Relaxed structures: CsAlTe2

Films of CsAlTe2 were cut with (100) or (101) faces. Each has the bulk's composition, and bare surfaces. Indices refer to the conventional cell of the ordered crystal (I4/mcm). The in-plane lattice was held at the bulk's, and all atoms relaxed.

CsAlTe2 (I4/mcm), relaxed in PBEsol (Quantum ESPRESSO):
{"group": "I4/mcm", "cell": {"a": 8.965, "c": 7.06}, "sites": [["Al", "4b", 0, 0.5, 0.25], ["Cs", "4a", 0, 0, 0.25], ["Te", "8h", 0.1566, 0.3434, 0.5]]}

The (100) surface of CsAlTe2 (I4/mcm), 13.5 Å film, relaxed in HSE06 (VASP):
24
Lattice="9.2364 0 0 0 7.1573 0 0 0 24.8095" pbc="T T F"
Te 7.836 0 6.421
Te 1.4 3.579 6.421
Al 0 1.789 7.768
Al 0 5.368 7.768
Cs 4.618 1.789 7.879
Cs 4.618 5.368 7.879
Te 1.409 0 9.167
Te 7.827 3.579 9.167
Te 6.01 0 11.023
Te 3.226 3.579 11.023
Cs 0 1.789 12.405
Al 4.618 1.789 12.405
Cs 0 5.368 12.405
Al 4.618 5.368 12.405
Te 3.226 0 13.786
Te 6.01 3.579 13.786
Te 7.827 0 15.643
Te 1.409 3.579 15.643
Cs 4.618 1.789 16.93
Cs 4.618 5.368 16.93
Al 0 1.789 17.041
Al 0 5.368 17.041
Te 1.4 0 18.389
Te 7.836 3.579 18.389

The (100) surface of CsAlTe2 (I4/mcm), 13.5 Å film, relaxed in PBEsol (Quantum ESPRESSO):
24
Lattice="8.9649 0 0 0 7.0595 0 0 0 24.8095" pbc="T T F"
Te 7.588 0 6.536
Te 1.377 3.53 6.536
Al 0 1.765 7.929
Cs 4.482 1.765 7.946
Al 0 5.295 7.929
Cs 4.482 5.295 7.946
Te 1.433 0 9.335
Te 7.532 3.53 9.335
Te 5.88 0 10.994
Te 3.085 3.53 10.994
Cs 0 1.765 12.405
Al 4.482 1.765 12.405
Cs 0 5.295 12.405
Al 4.482 5.295 12.405
Te 3.085 0 13.816
Te 5.88 3.53 13.816
Te 7.532 0 15.475
Te 1.433 3.53 15.475
Al 0 1.765 16.881
Cs 4.482 1.765 16.864
Al 0 5.295 16.881
Cs 4.482 5.295 16.864
Te 1.377 0 18.273
Te 7.588 3.53 18.273

The (100) surface of CsAlTe2 (I4/mcm), 13.5 Å film, relaxed in r2SCAN (VASP):
24
Lattice="9.2213 0 0 0 7.1544 0 0 0 24.8095" pbc="T T F"
Te 7.826 0 6.421
Te 1.395 3.577 6.421
Al 0 1.789 7.785
Al 0 5.366 7.785
Cs 4.611 1.789 7.862
Cs 4.611 5.366 7.862
Te 1.419 0 9.188
Te 7.802 3.577 9.188
Te 6.007 0 11.013
Te 3.214 3.577 11.013
Cs 0 1.789 12.405
Al 4.611 1.789 12.405
Cs 0 5.366 12.405
Al 4.611 5.366 12.405
Te 3.214 0 13.797
Te 6.007 3.577 13.797
Te 7.802 0 15.621
Te 1.419 3.577 15.621
Cs 4.611 1.789 16.948
Cs 4.611 5.366 16.948
Al 0 1.789 17.025
Al 0 5.366 17.025
Te 1.395 0 18.388
Te 7.826 3.577 18.388

The (101) surface of CsAlTe2 (I4/mcm), 13.9 Å film, relaxed in HSE06 (VASP):
20
Lattice="7.4471 0.0204 0 -1.7393 7.2412 0 0 0 25.1776" pbc="T T F"
Te 2.291 5.284 6.08
Cs 4.865 1.733 6.204
Al 0.426 5.997 7.509
Te 0.998 1.04 7.599
Te -0.725 4.693 9.391
Cs 3.127 3.539 9.537
Al -1.592 7.173 9.865
Te 5.022 0.219 10.317
Te 1.058 1.02 12.074
Al 5.923 1.273 12.589
Cs 1.367 4.93 12.589
Te 5.087 3.727 13.104
Te 5.111 0.149 14.861
Al 4.245 2.585 15.312
Cs -0.401 6.312 15.64
Te 1.63 2.842 15.786
Te 5.121 3.673 17.578
Al 2.626 4.268 17.669
Cs 6.62 0.353 18.974
Te 1.492 5.912 19.097

The (101) surface of CsAlTe2 (I4/mcm), 13.9 Å film, relaxed in PBEsol (Quantum ESPRESSO):
20
Lattice="7.2556 -0.0017 0 -1.7156 7.0499 0 0 0 25.1776" pbc="T T F"
Te 2.523 5.124 6.303
Cs 4.799 1.796 6.423
Te 1.051 0.989 7.65
Al 0.576 5.786 7.656
Te -0.685 4.401 9.427
Cs 3.044 3.357 9.683
Al -1.557 6.891 9.876
Te 4.829 0.109 10.298
Te 1.059 0.943 12.096
Al 5.721 1.162 12.589
Cs 1.276 4.74 12.589
Te 4.893 3.631 13.082
Te 4.908 0.047 14.88
Al 4.035 2.495 15.301
Cs -0.485 6.131 15.494
Te 1.41 2.754 15.75
Te 4.94 3.633 17.527
Al 2.458 4.307 17.522
Cs 6.554 0.417 18.754
Te 1.354 6.042 18.875

The (101) surface of CsAlTe2 (I4/mcm), 13.9 Å film, relaxed in r2SCAN (VASP):
20
Lattice="7.4371 0.0187 0 -1.7386 7.2311 0 0 0 25.1776" pbc="T T F"
Te 2.354 5.291 6.12
Cs 4.849 1.83 6.265
Al 0.45 5.98 7.511
Te 1.005 1.031 7.588
Te -0.732 4.65 9.368
Cs 3.105 3.515 9.575
Al -1.599 7.141 9.848
Te 4.999 0.202 10.307
Te 1.058 0.999 12.067
Al 5.904 1.256 12.589
Cs 1.348 4.903 12.589
Te 5.06 3.718 13.111
Te 5.094 0.128 14.871
Al 4.22 2.568 15.329
Cs -0.416 6.282 15.603
Te 1.594 2.822 15.81
Te 5.104 3.674 17.59
Al 2.607 4.284 17.667
Cs 6.711 0.366 18.913
Te 1.487 5.972 19.058
